Relaxed surfaces of CaY2S4 (Fd-3m)

Miller indices refer to the conventional cell with roughly a = 11.4 Å. A slab's termination, or an adsorbate's site, needn't be the most stable one. Unless it was free, the lattice is the bulk crystal's, which may come from another functional.

A (310) slab (12 Ca, 48 S and 24 Y atoms), relaxed in r2SCAN with the first 34 atoms held:
84
Lattice="11.485 0 0 0 18.1594 0 0 0 27.6907" pbc="T T F"
S 2.998 0.16 11.949
S 2.744 9.24 11.949
Y 5.743 0 12.029
Y 0 9.08 12.029
S 8.741 8.919 12.11
S 8.487 17.999 12.11
S 5.616 2.644 12.777
S 0.127 11.723 12.777
Y 2.871 2.724 12.937
Ca 4.307 7.264 12.937
Y 2.871 11.804 12.937
Ca 1.436 16.343 12.937
S 0.127 2.804 13.098
S 5.616 11.884 13.098
Y 0 5.448 13.845
S 8.741 5.608 13.765
Y 5.743 14.528 13.845
S 8.487 14.688 13.765
S 2.744 5.287 13.926
S 2.998 14.367 13.926
S 11.358 8.092 14.593
S 5.869 17.171 14.593
Ca 7.178 3.632 14.753
Y 8.614 8.172 14.753
Ca 10.049 12.712 14.753
Y 8.614 17.251 14.753
S 5.869 8.252 14.914
S 11.358 17.332 14.914
S 2.744 1.976 15.581
S 2.998 11.056 15.581
S 8.741 1.655 15.741
Y 0 1.816 15.661
S 8.487 10.735 15.741
Y 5.743 10.896 15.661
S 4.706 5.034 8.011
S 3.024 8.056 7.981
S 8.253 7.608 8.578
Y 5.618 7.478 8.668
Ca 2.221 5.87 9.2
S 5.608 10.229 9.298
S 5.548 0.996 9.445
Y 3.093 1.01 9.534
Y 2.867 10.137 9.468
S 0.017 10.267 9.509
Ca 8.493 10.096 9.626
Y 5.729 3.796 10.045
S 8.37 3.894 9.951
S 8.69 12.933 10.089
S 2.731 3.354 10.317
S 2.799 12.719 10.325
Y 11.481 12.786 10.419
Ca 5.764 12.701 10.454
Y 8.703 6.419 10.9
S 11.334 15.454 10.892
S 5.883 6.305 11.08
S 0.04 6.411 11.197
Y 8.692 15.342 11.243
S 5.938 15.466 11.239
Ca 9.199 2.453 11.931
Ca 3.456 17.522 15.76
Y 2.949 4.633 16.448
S 0.195 4.509 16.452
S 5.783 13.564 16.493
S 0.14 13.671 16.611
S 5.591 4.521 16.799
Y 2.96 13.556 16.791
Ca 0.022 7.274 17.237
Y 5.738 7.189 17.271
S 8.542 7.256 17.365
S 8.473 16.621 17.374
S 2.948 7.042 17.602
Y 11.472 16.18 17.645
S 2.628 16.082 17.74
Ca 2.75 9.879 18.065
Y 8.835 0.806 18.156
S 11.291 0.82 18.245
S 5.76 9.708 18.182
Y 8.61 9.838 18.222
S 11.351 9.746 18.393
Ca 7.963 14.106 18.491
Y 11.361 12.497 19.022
S 2.511 12.367 19.112
S 8.767 11.919 19.709
S 10.448 14.941 19.679

A (311) slab (6 Ca, 24 S and 12 Y atoms), relaxed in r2SCAN with the first 17 atoms held:
42
Lattice="8.1211 0 0 -4.0606 13.4674 0 0 0 25.6886" pbc="T T F"
S 0.179 8.624 11.113
S 3.881 8.624 11.113
S 2.03 2.053 11.189
S 6.091 1.945 11.419
Ca -2.03 12.855 11.66
Y 0 3.673 12.093
Y 4.061 3.673 12.093
Y 2.03 10.407 12.093
Ca -2.03 7.958 12.526
S 2.03 5.401 12.768
S 6.091 5.293 12.997
S 0.179 12.189 13.074
S 3.881 12.189 13.074
Y 6.091 0.612 13.825
S -0.179 2.503 14.576
S 4.24 2.503 14.576
S 2.03 9.399 14.652
S 3.836 1.766 7.486
S -1.952 8.41 7.639
S 2.187 8.19 8
Ca 6.117 5.885 8.35
Y 0.098 9.745 8.726
Y 2.269 3.162 8.785
Y 4.215 9.823 8.806
S -1.726 11.673 9.263
Ca 4.729 0.29 9.474
S 0.2 4.82 9.467
S 2.138 11.478 9.465
S 3.962 4.963 9.651
Y 2.026 6.79 10.318
S -1.956 9.302 14.857
Ca 1.777 6.75 15.287
Y 6.079 4.361 15.471
Y 0.046 11.176 15.493
Y 4.051 11.039 15.788
Ca 2.046 1.655 15.869
S 2.001 12.804 16.193
S 4.013 5.714 16.372
S -1.956 12.603 16.44
S -0.444 6.037 16.699
Y 5.562 7.733 16.914
S 4.085 9.51 17.891

A (110) slab (6 Ca, 24 S and 12 Y atoms), relaxed in r2SCAN:
42
Lattice="8.1211 0 0 0 11.485 0 0 0 27.8405" pbc="T T F"
S 4.608 0.526 8.027
S 5.921 5.457 8.095
Y 5.774 2.822 8.332
Ca 2.436 1.162 9.653
Ca 5.812 10.096 9.657
S 7.968 2.83 9.77
S 3.726 8.46 9.825
S 7.958 8.39 9.936
Y 7.897 5.781 9.951
Y 4.245 5.943 10.148
S 4.047 3.223 10.237
S 1.932 5.824 11.579
Y 1.865 8.621 11.72
S 6.173 5.532 11.922
S 6.099 0.035 12.039
Y 6.154 2.734 11.973
S 2.001 11.369 12.002
S 3.784 8.702 13.79
S 4.214 2.673 13.881
S 7.983 2.673 13.909
Ca 2.038 4.325 13.895
Ca 6.098 7.424 13.895
Y 0.031 11.382 13.928
Y 4.045 11.382 13.861
S 0.292 8.702 14
S 6.097 0.035 15.75
Y 6.043 2.734 15.817
S 2.074 11.369 15.788
S 6.024 5.532 15.868
Y 2.211 8.621 16.07
S 2.144 5.824 16.211
S 0.029 3.223 17.553
Y 7.952 5.943 17.642
Y 4.3 5.781 17.838
S 4.239 8.39 17.854
S 4.229 2.83 18.02
S 0.35 8.46 17.964
Ca 1.64 1.162 18.137
Ca 6.385 10.096 18.133
Y 6.423 2.822 19.458
S 6.276 5.457 19.695
S 7.589 0.526 19.763
